Relaxed structures: Na2HgBr4

In Na2HgBr4, a fraction x of the Br atoms was replaced by Cl. Every composition used one cell of 7 atoms with 4 of these sites, and the atoms and the lattice relaxed.

Na2HgBr4 (Cmmm), relaxed in SCAN (VASP):
{"group": "Cmmm", "cell": {"a": 8.313, "b": 11.839, "c": 4.131}, "sites": [["Br", "4g", 0.2365, 0.5, 0], ["Br", "4j", 0, 0.2603, 0.5], ["Hg", "2c", 0, 0.5, 0.5], ["Na", "4e", 0.25, 0.25, 0]]}

Na2HgBr3Cl (Amm2), relaxed in PBEsol (our DFT code):
{"group": "Amm2", "cell": {"a": 4.123, "b": 11.339, "c": 8.524}, "sites": [["Br", "2a", 0, 0, 0.7357], ["Br", "4e", 0.5, 0.2417, 0.4918], ["Cl", "2a", 0, 0, 0.2918], ["Hg", "2b", 0.5, 0, 0.5097], ["Na", "4d", 0, 0.2377, 0.2396]]}

Na2HgBr3Cl (Amm2), relaxed in BEEF-vdW (VASP):
{"group": "Amm2", "cell": {"a": 4.264, "b": 11.493, "c": 8.617}, "sites": [["Br", "2a", 0, 0, 0.7433], ["Br", "4e", 0.5, 0.2434, 0.4934], ["Cl", "2a", 0, 0, 0.2821], ["Hg", "2b", 0.5, 0, 0.5108], ["Na", "4d", 0, 0.2371, 0.2385]]}

Na2HgBr3Cl (Amm2), relaxed in LDA (CP2K):
{"group": "Amm2", "cell": {"a": 4.054, "b": 11.147, "c": 8.24}, "sites": [["Br", "2a", 0, 0, 0.7452], ["Br", "4e", 0.5, 0.2477, 0.4898], ["Cl", "2a", 0, 0, 0.2891], ["Hg", "2b", 0.5, 0, 0.5112], ["Na", "4d", 0, 0.2377, 0.2374]]}

Na2HgBr2Cl2 (Cmmm), relaxed in PBEsol (our DFT code):
{"group": "Cmmm", "cell": {"a": 7.818, "b": 12.072, "c": 3.956}, "sites": [["Br", "4g", 0.2476, 0.5, 0], ["Cl", "4j", 0, 0.2702, 0.5], ["Hg", "2c", 0, 0.5, 0.5], ["Na", "4e", 0.25, 0.25, 0]]}

Na2HgBr2Cl2 (Cmmm), relaxed in BEEF-vdW (VASP):
{"group": "Cmmm", "cell": {"a": 7.978, "b": 12.317, "c": 4.045}, "sites": [["Br", "4g", 0.2494, 0, 0], ["Cl", "4j", 0, 0.2657, 0.5], ["Hg", "2c", 0, 0.5, 0.5], ["Na", "4e", 0.25, 0.25, 0]]}

Na2HgBr2Cl2 (Cmmm), relaxed in SCAN (VASP):
{"group": "Cmmm", "cell": {"a": 7.765, "b": 12.058, "c": 3.95}, "sites": [["Br", "4g", 0.2478, 0, 0], ["Cl", "4j", 0, 0.267, 0.5], ["Hg", "2c", 0, 0.5, 0.5], ["Na", "4e", 0.25, 0.25, 0]]}

Na2HgBr2Cl2 (Cmmm), relaxed in LDA (CP2K):
{"group": "Cmmm", "cell": {"a": 7.623, "b": 11.715, "c": 3.905}, "sites": [["Br", "4g", 0.2432, 0, 0], ["Cl", "4j", 0, 0.2666, 0.5], ["Hg", "2c", 0, 0.5, 0.5], ["Na", "4e", 0.25, 0.25, 0]]}

Na2HgBrCl3 (Amm2), relaxed in PBEsol (our DFT code):
{"group": "Amm2", "cell": {"a": 3.948, "b": 11.664, "c": 7.86}, "sites": [["Br", "2a", 0, 0, 0.7551], ["Cl", "2a", 0, 0, 0.2767], ["Cl", "4e", 0.5, 0.2324, 0.491], ["Hg", "2b", 0.5, 0, 0.5102], ["Na", "4d", 0, 0.2384, 0.238]]}

Na2HgBrCl3 (Amm2), relaxed in BEEF-vdW (VASP):
{"group": "Amm2", "cell": {"a": 4.044, "b": 11.883, "c": 7.962}, "sites": [["Br", "2a", 0, 0, 0.7559], ["Cl", "2a", 0, 0, 0.2661], ["Cl", "4e", 0.5, 0.2358, 0.4933], ["Hg", "2b", 0.5, 0, 0.5068], ["Na", "4d", 0, 0.2385, 0.2422]]}

Na2HgBrCl3 (Amm2), relaxed in LDA (CP2K):
{"group": "Amm2", "cell": {"a": 3.902, "b": 11.357, "c": 7.609}, "sites": [["Br", "2a", 0, 0, 0.7703], ["Cl", "2a", 0, 0, 0.2731], ["Cl", "4e", 0.5, 0.236, 0.4877], ["Hg", "2b", 0.5, 0, 0.5149], ["Na", "4d", 0, 0.2377, 0.2331]]}

Na2HgCl4 (Cmmm), relaxed in PBEsol (our DFT code):
{"group": "Cmmm", "cell": {"a": 7.976, "b": 11.243, "c": 3.936}, "sites": [["Cl", "4g", 0.2289, 0.5, 0], ["Cl", "4j", 0, 0.2635, 0.5], ["Hg", "2c", 0, 0.5, 0.5], ["Na", "4e", 0.25, 0.25, 0]]}

Na2HgCl4 (Cmmm), relaxed in BEEF-vdW (VASP):
{"group": "Cmmm", "cell": {"a": 8.021, "b": 11.363, "c": 4.047}, "sites": [["Cl", "4g", 0.2369, 0.5, 0], ["Cl", "4j", 0, 0.2604, 0.5], ["Hg", "2c", 0, 0.5, 0.5], ["Na", "4e", 0.25, 0.25, 0]]}

Na2HgCl4 (Cmmm), relaxed in SCAN (VASP):
{"group": "Cmmm", "cell": {"a": 7.858, "b": 11.194, "c": 3.926}, "sites": [["Cl", "4g", 0.2364, 0.5, 0], ["Cl", "4j", 0, 0.2611, 0.5], ["Hg", "2c", 0, 0.5, 0.5], ["Na", "4e", 0.25, 0.25, 0]]}

Na2HgCl4 (Cmmm), relaxed in LDA (CP2K):
{"group": "Cmmm", "cell": {"a": 7.708, "b": 10.985, "c": 3.879}, "sites": [["Cl", "4g", 0.2372, 0.5, 0], ["Cl", "4j", 0, 0.2585, 0.5], ["Hg", "2c", 0, 0.5, 0.5], ["Na", "4e", 0.25, 0.25, 0]]}
